Relaxed structures: amorphous Ni65Si35

A learned potential made each cell by melting and quenching, and DFT then relaxed it at 0 K.

A cell of the glass, with its volume free (Ni65Si35), relaxed in r2SCAN:
100
Lattice="10.318 0 0 0 10.318 0 0 0 10.318" pbc="T T T"
Ni 8.643 1.941 0.157
Ni 2.589 6.802 0.398
Ni 4.834 3.266 0.649
Ni 6.332 1.257 0.825
Ni 5.307 7.519 0.843
Ni 1.096 9.163 0.783
Si 4.458 5.441 1.012
Ni 7.253 9.276 1.026
Si 7.067 3.453 1.293
Si 0.32 5.955 1.254
Ni 9.403 7.802 1.319
Ni 0.578 3.798 1.378
Si 5.119 9.824 1.539
Ni 0.302 1.199 1.586
Ni 8.523 5.303 1.608
Ni 2.673 2.573 1.946
Ni 3.252 8.7 1.944
Si 8.368 0.702 1.975
Si 7.376 7.234 2.132
Si 2.258 0.352 2.395
Ni 6.25 5.325 2.531
Si 4.927 2.044 2.601
Ni 8.888 3.051 2.647
Si 2.221 5.01 2.595
Ni 1.38 7.217 2.692
Ni 3.969 6.608 2.777
Si 0.078 9.346 2.816
Ni 5.709 8.377 3.132
Ni 4.223 4.131 3.154
Ni 6.548 0.557 3.289
Si 0.81 2.641 3.421
Ni 8.153 9.066 3.39
Ni 9.373 6.865 3.541
Ni 4.145 10.299 3.552
Ni 9.427 1.036 3.845
Ni 6.656 3.057 3.903
Si 8.253 4.867 3.941
Ni 0.418 4.82 4.028
Ni 3.282 2.161 4.332
Ni 2.086 8.85 4.294
Ni 7.155 6.937 4.497
Si 5.127 5.68 4.602
Ni 1.427 0.773 4.675
Ni 2.657 6.338 4.673
Si 4.169 8.116 4.749
Ni 10.04 9.227 5.03
Si 5.387 1.324 5.116
Si 0.613 7.116 5.141
Si 2.765 4.213 5.217
Ni 5.963 9.418 5.362
Ni 8.787 3.199 5.492
Ni 4.897 3.501 5.625
Ni 7.669 0.875 5.653
Ni 1.03 2.982 5.719
Si 8.059 8.709 5.702
Ni 6.853 4.914 5.854
Ni 9.25 5.626 5.914
Ni 3.549 10.221 5.87
Si 9.892 1.236 6.012
Ni 5.676 7.074 6.477
Si 1.359 9.584 6.489
Si 3.087 1.998 6.607
Ni 1.289 5.534 6.589
Ni 2.857 7.89 6.723
Si 6.834 2.813 6.781
Ni 3.841 5.486 6.786
Si 7.881 6.7 7.288
Ni 10.099 7.653 7.272
Si 4.801 9.012 7.34
Ni 9.355 9.985 7.442
Ni 5.751 0.851 7.47
Si 10.215 3.936 7.464
Ni 1.128 1.282 7.663
Ni 7.064 8.852 7.713
Ni 8.791 2.079 7.89
Ni 2.205 3.67 7.866
Ni 4.582 3.029 8.014
Ni 8.043 4.513 7.974
Si 5.745 5.079 7.966
Ni 3.374 0.248 8.262
Si 2.416 6.463 8.36
Ni 1.38 9.162 8.642
Ni 4.641 7.265 8.789
Si 7.56 0.422 9.068
Ni 6.688 2.797 9.203
Ni 3.823 4.935 9.292
Ni 0.415 2.72 9.479
Ni 0.918 5.176 9.46
Ni 8.804 6.336 9.466
Ni 8.944 8.87 9.508
Ni 5.478 9.6 9.549
Si 10.305 0.472 9.599
Si 4.625 1.45 9.63
Si 0.424 7.449 9.63
Si 6.976 7.636 9.687
Si 9.014 4.121 9.976
Si 3.271 8.962 10.017
Si 2.496 3.277 10.13
Ni 6.488 5.338 10.124
Ni 2.252 0.965 10.303

A cell of the glass, with its volume free (Ni65Si35), relaxed in r2SCAN:
100
Lattice="10.3181 0 0 0 10.3181 0 0 0 10.3181" pbc="T T T"
Si 2.294 2.24 0.101
Ni 1.793 6.495 0.234
Ni 5.966 7.044 0.274
Si 1.363 8.764 0.266
Ni 8.124 0.621 0.404
Ni 8.415 3.284 0.459
Ni 3.15 4.41 0.562
Si 4.066 0.275 0.735
Ni 9.585 5.746 0.661
Ni 9.43 8.285 0.687
Ni 0.102 1.825 0.801
Ni 4.586 2.515 1.087
Si 3.961 6.432 1.208
Ni 5.641 4.784 1.318
Ni 1.867 0.328 1.557
Ni 6.107 0.715 1.853
Si 10.315 3.896 1.928
Ni 7.405 8.923 1.92
Si 9.674 10.237 1.866
Si 0.602 7.135 2.009
Ni 2.801 8.208 2.011
Si 5.171 8.638 1.974
Si 6.643 2.892 2.23
Ni 2.083 2.822 2.294
Ni 7.953 4.769 2.307
Si 8.264 6.937 2.283
Ni 2.056 5.404 2.577
Ni 8.79 2.318 2.747
Si 3.949 4.216 2.786
Ni 6.008 6.719 2.78
Ni 3.92 10.268 3.024
Ni 9.635 8.399 3.378
Ni 0.502 1.008 3.495
Ni 4.685 2.166 3.515
Ni 9.991 5.651 3.469
Si 1.834 9.538 3.589
Ni 8.272 0.084 3.708
Ni 6.058 4.534 3.877
Si 5.992 0.265 4.007
Ni 1.697 7.363 3.986
Ni 0.471 3.36 4.213
Ni 4.065 8.055 4.303
Ni 6.672 8.469 4.308
Si 2.551 1.946 4.358
Si 8.467 4.022 4.422
Ni 7.041 2.245 4.654
Ni 3.71 5.534 4.735
Ni 7.949 6.328 4.721
Si 1.434 5.318 4.94
Si 9.266 1.511 5.097
Si 5.731 6.516 5.147
Si 4.836 3.494 5.319
Ni 0.424 9.587 5.397
Si 8.676 8.636 5.468
Ni 2.885 10.229 5.512
Ni 0.066 7.133 5.722
Ni 4.934 1.215 5.863
Ni 7.218 10.295 5.945
Ni 9.787 4.87 6.032
Si 5.106 9.255 5.957
Ni 1.04 1.682 6.074
Ni 2.568 3.654 6.052
Si 2.202 8.018 6.134
Ni 7.044 4.297 6.248
Ni 4.268 7.25 6.782
Ni 6.854 7.893 6.799
Si 6.955 1.976 6.952
Ni 9.051 2.841 6.974
Si 8.438 6.317 7.032
Si 4.043 5.081 7.144
Ni 9.28 0.492 7.246
Si 3.068 1.554 7.251
Ni 1.852 5.881 7.253
Ni 5.03 3.092 7.493
Si 1.174 10.04 7.51
Si 0.711 3.887 7.629
Ni 9.644 8.416 7.659
Ni 3.671 9.501 7.716
Ni 5.93 0.18 7.977
Ni 6.157 5.754 8.149
Ni 1.822 7.999 8.444
Ni 2.79 3.654 8.54
Ni 0.971 1.862 8.561
Ni 9.082 4.79 8.599
Si 5.457 8.018 8.612
Ni 7.085 3.39 8.725
Si 7.97 9.542 8.775
Si 0.094 6.62 8.988
Si 9.114 2.013 9.115
Ni 3.808 6.184 9.117
Ni 8.05 7.214 9.115
Ni 4.188 1.615 9.181
Ni 2.343 0.082 9.477
Si 4.959 4.117 9.53
Ni 10.139 10.14 9.521
Si 6.286 1.627 9.949
Ni 0.829 4.076 10.039
Ni 3.803 8.498 10.122
Si 7.409 5.274 10.222
Ni 6.142 9.544 10.205

A cell of the glass, with its volume free (Ni65Si35), relaxed in r2SCAN:
100
Lattice="10.3222 0 0 0 10.3222 0 0 0 10.3222" pbc="T T T"
Ni 7.756 0.77 0.072
Si 3.336 1.41 0.127
Ni 9.983 1.842 0.311
Si 8.198 3.16 0.269
Si 9.781 7.498 0.348
Si 3.677 7.179 0.407
Ni 8.248 5.598 0.557
Ni 5.564 9.921 0.805
Ni 4.582 3.457 0.943
Si 5.622 5.534 1.075
Ni 7.703 8.047 1.051
Ni 1.948 2.797 1.325
Ni 0.353 5.566 1.308
Ni 1.612 7.815 1.295
Ni 9.716 9.815 1.333
Si 6.111 1.793 1.384
Ni 1.871 0.191 1.564
Ni 2.923 5.37 1.737
Ni 6.945 3.991 1.918
Ni 5.418 7.612 1.867
Si 3.681 9.235 1.937
Si 7.473 10.003 2.173
Ni 4.018 1.259 2.271
Ni 8.359 1.908 2.289
Si 0.307 1.563 2.439
Si 9.205 4.189 2.506
Ni 9.566 7.573 2.648
Si 7.514 6.097 2.876
Si 3.483 3.525 2.972
Si 0.799 9.122 3.025
Ni 3.253 7.382 3.141
Ni 1.036 4.146 3.24
Ni 5.402 9.736 3.34
Ni 5.614 2.737 3.449
Ni 5.319 5.415 3.365
Si 1.208 6.467 3.374
Ni 7.26 8.223 3.557
Ni 2.078 1.855 3.862
Ni 9.066 10.004 3.872
Ni 2.706 9.669 4.012
Ni 9.835 2.305 4.345
Ni 9.351 5.735 4.252
Si 5.146 7.614 4.286
Si 7.652 1.477 4.391
Ni 7.687 3.887 4.35
Ni 3.105 5.258 4.366
Si 4.478 1.043 4.552
Si 0.699 0.292 5.108
Ni 0.378 8.185 5.089
Ni 3.851 3.045 5.327
Si 1.683 3.65 5.339
Ni 6.873 6.372 5.281
Si 8.459 8.055 5.384
Ni 6.863 9.997 5.485
Si 5.486 4.544 5.577
Ni 1.036 5.769 5.577
Ni 4.478 9.408 5.712
Ni 6.183 2.319 5.808
Ni 3.049 7.398 5.753
Ni 2.72 0.791 6.038
Si 9.561 4.063 5.978
Ni 9.197 10 6.374
Ni 0.581 2.062 6.544
Ni 8.479 2.085 6.464
Ni 9.131 6.195 6.729
Si 5.339 7.645 6.71
Ni 7.46 4.295 6.868
Ni 3.349 5.027 6.9
Si 5.154 0.899 7.109
Si 2.728 2.713 7.329
Si 10 8.111 7.43
Si 2.896 9.051 7.351
Si 1.665 6.51 7.545
Ni 5.735 5.74 7.573
Ni 7.471 7.952 7.553
Ni 0.962 10.104 7.59
Ni 4.948 3.301 7.732
Ni 1.048 4.302 7.652
Ni 7.291 0.264 7.887
Si 7.047 2.487 8.196
Si 9.413 1.154 8.323
Ni 5.127 9.284 8.275
Ni 3.281 0.758 8.354
Ni 3.739 7.199 8.366
Ni 9.205 3.506 8.581
Si 7.838 5.863 8.579
Ni 1.189 1.947 8.897
Ni 10.075 5.908 9.075
Ni 1.176 8.063 9.134
Si 4.343 5.097 9.211
Ni 9.223 9.309 9.169
Ni 2.949 3.448 9.434
Ni 5.442 1.436 9.474
Si 6.975 9.083 9.541
Ni 6.477 4.272 9.577
Ni 2.16 5.794 9.707
Ni 5.996 7.008 9.699
Si 0.967 10.215 9.89
Si 0.709 3.965 10.048
Ni 3.196 9.303 10.012

A cell of the glass, with its volume free (Ni65Si35), relaxed in r2SCAN:
100
Lattice="10.3341 0 0 0 10.3341 0 0 0 10.3341" pbc="T T T"
Ni 3.931 9.171 0.033
Ni 8.734 6.419 0.225
Ni 9.857 4.233 0.252
Ni 6.629 8.508 0.297
Ni 9.69 8.715 0.253
Si 1.535 2.847 0.452
Si 8.504 2.384 0.558
Si 3.985 1.182 0.823
Ni 6.148 2.064 0.774
Si 1.626 9.469 0.784
Ni 5.362 4.294 1.073
Ni 9.958 0.617 1.158
Si 0.498 6.976 1.209
Ni 6.551 6.324 1.496
Ni 1.517 4.777 1.715
Si 3.667 5.621 1.726
Si 8.115 9.515 1.718
Si 4.895 7.994 1.817
Ni 5.618 10.243 1.805
Ni 1.958 1.145 1.939
Ni 2.611 7.728 1.85
Ni 3.483 3.071 2.242
Ni 7.611 3.973 2.23
Ni 10.146 2.848 2.265
Si 9.594 5.112 2.378
Ni 8.857 7.337 2.49
Ni 7.739 1.466 2.601
Ni 0.524 8.98 2.668
Si 5.755 2.724 2.945
Ni 6.733 8.238 3.159
Si 0.236 0.892 3.357
Ni 5.243 4.941 3.358
Ni 0.778 6.508 3.367
Si 3.786 1.007 3.511
Si 7.285 5.933 3.563
Ni 3.853 6.818 3.71
Si 2.521 4.494 3.821
Ni 4.522 9.183 3.837
Ni 8.8 9.853 3.848
Si 6.503 0.001 3.95
Si 8.716 3.063 4.074
Si 2.254 8.347 4.128
Ni 1.944 2.117 4.365
Ni 0.339 4.268 4.453
Ni 4.22 3.059 4.643
Si 9.72 7.878 4.567
Ni 6.753 3.882 4.895
Ni 5.895 6.881 5.129
Ni 0.64 9.743 5.088
Ni 7.703 1.324 5.224
Ni 2.082 6.215 5.273
Ni 10.07 1.698 5.367
Ni 3.03 10.217 5.434
Si 4.289 5.311 5.513
Ni 8.506 6.107 5.451
Ni 5.214 1.024 5.664
Ni 7.648 8.594 5.675
Si 5.415 9.167 6.079
Ni 2.244 3.987 6.204
Ni 3.748 7.739 6.168
Ni 8.864 3.777 6.252
Si 9.132 10.103 6.348
Si 0.189 5.508 6.355
Si 3.193 1.808 6.607
Si 6.616 2.462 6.729
Si 1.85 8.811 6.742
Ni 9.983 7.993 6.873
Ni 4.588 3.604 7.039
Si 7.094 6.92 7.029
Si 0.48 2.832 7.092
Ni 6.873 0.063 7.43
Ni 1.171 0.608 7.366
Ni 8.809 1.575 7.551
Ni 6.872 4.559 7.565
Ni 4.956 6.078 7.618
Ni 1.741 6.703 7.568
Ni 3.771 10.063 7.852
Ni 8.842 5.862 8.023
Si 3.04 4.986 8.254
Ni 5.648 8.353 8.271
Ni 2.299 2.815 8.428
Ni 0.711 4.696 8.515
Si 8.843 3.652 8.584
Si 3.493 7.771 8.558
Ni 8.177 8.391 8.558
Ni 6.909 2.286 8.894
Si 9.907 10.2 8.896
Ni 1.397 8.78 8.969
Ni 4.43 1.95 9.081
Si 0.036 6.991 9.104
Si 5.309 4.092 9.173
Ni 0.031 2.061 9.341
Si 6.788 6.55 9.403
Si 5.713 0.091 9.463
Ni 2.251 0.763 9.745
Ni 7.941 0.294 9.985
Ni 2.135 6.451 10.04
Ni 7.386 4.432 10.126
Ni 4.643 6.582 10.171
Ni 3.279 4.171 10.29

A cell of the glass, with its volume free (Ni65Si35), relaxed in r2SCAN:
100
Lattice="10.335 0 0 0 10.335 0 0 0 10.335" pbc="T T T"
Si 8.337 3.873 0.139
Si 8.825 0.127 0.166
Ni 6.203 4.519 0.348
Ni 7.341 8.445 0.299
Ni 10.19 8.516 0.273
Ni 4.599 8.843 0.461
Si 2.593 4.963 0.59
Ni 7.102 1.576 0.67
Si 2.443 1.73 1.004
Si 0.572 6.384 1.118
Si 5.674 6.899 1.089
Ni 4.623 0.993 1.248
Ni 2.8 7.276 1.221
Ni 9.618 2.144 1.426
Si 8.476 7.082 1.681
Ni 2.48 9.844 1.695
Si 5.434 3.043 1.801
Ni 4.39 5.095 1.83
Si 6.351 9.907 1.761
Ni 9.33 4.986 1.967
Si 0.27 10.217 2.017
Si 0.927 3.772 2.217
Ni 7.546 3.361 2.347
Ni 8.562 9.334 2.274
Ni 3.25 3.135 2.559
Ni 6.807 5.606 2.579
Ni 0.348 7.985 2.654
Si 7.95 1.27 2.882
Ni 1.299 1.679 2.958
Ni 1.956 5.764 3.038
Ni 6.722 7.995 3.036
Ni 4.546 9.413 2.993
Ni 4.516 6.973 3.194
Ni 5.693 1.386 3.404
Si 2.602 8.042 3.365
Si 3.413 1.008 3.516
Ni 9.626 3.129 3.743
Ni 8.699 6.53 3.921
Ni 9.599 0.451 3.98
Ni 5.567 3.746 3.986
Ni 1.637 9.919 4.098
Si 3.792 5.035 4.163
Si 7.802 4.437 4.444
Si 0.129 5.288 4.431
Ni 1.818 3.659 4.49
Si 9.274 8.647 4.545
Ni 7.168 10.013 4.557
Ni 0.952 7.501 4.879
Si 5.408 8.188 4.94
Ni 7.576 2.202 4.988
Ni 6.035 5.909 4.987
Si 0.485 1.779 5.189
Ni 4.59 10.316 5.249
Si 4.981 2.28 5.544
Ni 3.46 6.982 5.467
Ni 7.529 7.812 5.656
Ni 2.665 1.315 5.826
Si 2.595 9.164 5.973
Ni 9.909 3.745 6.128
Ni 0.194 9.793 6.08
Ni 1.617 5.373 6.224
Ni 3.996 4.447 6.315
Ni 6.529 3.859 6.54
Ni 9.627 6.421 6.475
Si 8.115 9.948 6.697
Si 1.921 3.199 6.797
Si 7.464 5.929 6.9
Ni 6.359 1.25 6.978
Ni 5.93 9.188 6.986
Si 8.37 2.359 7.222
Ni 5.355 6.791 7.191
Ni 1.54 7.646 7.17
Ni 0.318 1.583 7.369
Si 4.135 0.201 7.455
Si 3.226 6.279 7.627
Ni 4.11 2.47 7.789
Ni 1.779 10.058 7.929
Si 0.372 5.224 8.074
Ni 7.944 7.992 8.091
Ni 8.625 4.469 8.19
Ni 3.663 8.445 8.333
Si 10.114 7.82 8.407
Ni 9.62 9.967 8.406
Si 5.172 4.511 8.451
Ni 2.548 4.383 8.688
Ni 7.195 0.017 8.935
Ni 6.785 2.928 8.856
Si 5.814 8.198 9.006
Si 1.44 2.406 9.142
Ni 6.806 6.132 9.141
Ni 9.304 2.121 9.33
Si 5.405 1.276 9.418
Ni 3.26 0.644 9.539
Ni 1.599 6.665 9.455
Ni 4.265 6.214 9.698
Ni 9.159 6.291 9.916
Si 2.156 8.896 9.948
Ni 0.808 0.524 10.228
Ni 0.392 4.253 10.227
Ni 4.006 3.141 10.314

A cell of the glass, with its volume free (Ni65Si35), relaxed in r2SCAN:
100
Lattice="10.3056 0 0 0 10.3056 0 0 0 10.3056" pbc="T T T"
Ni 3.881 4.881 0.044
Si 1.922 3.532 0.149
Si 9.962 6.807 0.115
Si 8.333 4.132 0.297
Ni 1.583 8.477 0.335
Ni 7.043 0.111 0.503
Ni 6.339 4.936 0.752
Ni 0.092 4.713 0.926
Si 2.17 0.428 0.972
Si 4.097 8.914 0.982
Ni 5.305 7.029 1.105
Ni 4.782 0.838 1.182
Si 7.274 8.22 1.193
Si 5.001 3.178 1.324
Ni 0.576 2.029 1.356
Ni 8.431 2.069 1.421
Si 3.028 6.646 1.352
Ni 8.596 6.11 1.915
Ni 2.95 2.333 2.036
Ni 2.15 4.682 2.121
Ni 0.831 6.851 2.078
Si 0.254 9.015 2.098
Ni 8.497 9.873 2.263
Si 6.669 1.177 2.571
Ni 6.932 3.534 2.735
Si 9.361 3.773 2.657
Ni 4.517 4.89 2.678
Ni 5.603 9.299 2.654
Si 6.515 5.939 2.839
Ni 2.615 8.546 2.849
Ni 1.409 0.424 3.145
Si 3.743 0.336 3.171
Si 9.539 1.253 3.33
Ni 7.531 7.917 3.431
Ni 4.896 2.484 3.605
Ni 0.97 2.823 3.634
Ni 4.611 7.174 3.61
Si 2.454 6.373 3.844
Ni 0.464 5.238 3.855
Si 2.997 3.71 4.016
Si 9.499 7.098 4.042
Ni 8.297 5.027 4.165
Ni 9.82 9.373 4.266
Ni 7.247 10.243 4.44
Ni 7.97 2.207 4.805
Ni 2.867 1.565 4.923
Si 6.288 3.866 4.958
Si 5.929 8.489 5.009
Si 1.774 9.54 5.048
Ni 6.528 6.332 5.102
Si 9.882 3.627 5.206
Ni 4.191 9.864 5.329
Ni 0.202 1.306 5.434
Si 4.296 5.662 5.392
Ni 1.06 7.359 5.385
Si 5.509 1.4 5.484
Ni 2.037 4.865 5.754
Ni 3.402 7.674 5.798
Ni 8.166 8.146 5.925
Ni 4.111 3.396 6.077
Ni 9.669 5.897 6.132
Si 8.516 0.314 6.311
Ni 8.029 4.111 6.446
Ni 0.024 9.256 6.635
Si 1.94 2.23 6.888
Ni 5.78 5.02 6.901
Ni 6.215 9.974 6.883
Ni 2.164 0.004 7.112
Ni 5.791 7.506 7.209
Ni 6.346 2.432 7.317
Ni 0.234 3.631 7.269
Si 7.806 6.221 7.345
Ni 4.127 1.289 7.446
Si 1.163 5.857 7.569
Ni 3.596 5.889 7.622
Si 4.109 9.003 7.59
Ni 10.098 1.167 7.85
Ni 2.011 7.931 7.883
Si 8.458 2.764 8.128
Si 7.789 8.66 8.145
Ni 9.776 7.52 8.214
Ni 2.48 3.871 8.301
Si 4.803 3.732 8.422
Ni 7.757 0.623 8.558
Ni 7.078 4.509 8.777
Ni 9.468 5.19 8.762
Si 0.739 9.566 8.803
Si 5.524 0.703 9.102
Si 5.487 6.181 9.144
Ni 1.686 1.474 9.272
Ni 5.854 8.718 9.418
Ni 3.673 7.454 9.542
Ni 3.363 10.008 9.46
Ni 10.098 2.959 9.612
Ni 3.872 2.308 9.825
Ni 1.652 5.906 9.763
Ni 7.698 6.827 9.759
Si 9.458 0.858 10.144
Ni 6.524 2.5 10.099
Ni 9.136 8.969 10.165
